Relaxed crystal structures

TcN (P4/mbm), relaxed in r2SCAN:
{"group": "P4/mbm", "cell": {"a": 5.717, "c": 4.001}, "sites": [["Tc", "2b", 0, 0, 0.5], ["Tc", "4g", 0.2677, 0.7677, 0], ["N", "2d", 0, 0.5, 0], ["N", "4h", 0.255, 0.755, 0.5]]}

TcN (Im-3), relaxed in r2SCAN:
{"group": "Im-3", "cell": {"a": 8.099}, "sites": [["Tc", "24g", 0, 0.2675, 0.2325], ["N", "12d", 0.2527, 0, 0], ["N", "12e", 0.2369, 0, 0.5]]}

WN (Pnma), relaxed in r2SCAN:
{"group": "Pnma", "cell": {"a": 5.71, "b": 2.851, "c": 4.993}, "sites": [["W", "4c", 0.0026, 0.25, 0.2249], ["N", "4c", 0.2307, 0.25, 0.5824]]}

VN (P-43m), no spin, relaxed in r2SCAN:
{"group": "P-43m", "cell": {"a": 4.1}, "sites": [["V", "4e", 0.2301, 0.2301, 0.2301], ["N", "4e", 0.7402, 0.7402, 0.7402]]}

MoN (P3m1), relaxed in r2SCAN:
{"group": "P3m1", "cell": {"a": 5.69, "c": 8.563}, "sites": [["Mo", "1a", 0, 0, 0], ["Mo", "3d", 0.5003, 0.4997, 0.0001], ["Mo", "1a", 0, 0, 0.3342], ["Mo", "3d", 0.4911, 0.5089, 0.3353], ["Mo", "1a", 0, 0, 0.6642], ["Mo", "3d", 0.5081, 0.4919, 0.6655], ["N", "1b", "1/3", "2/3", 0.1548], ["N", "3d", 0.8332, 0.1668, 0.1601], ["N", "1c", "2/3", "1/3", 0.4893], ["N", "3d", 0.1672, 0.8328, 0.5035], ["N", "1b", "1/3", "2/3", 0.8367], ["N", "3d", 0.8332, 0.1668, 0.8429]]}
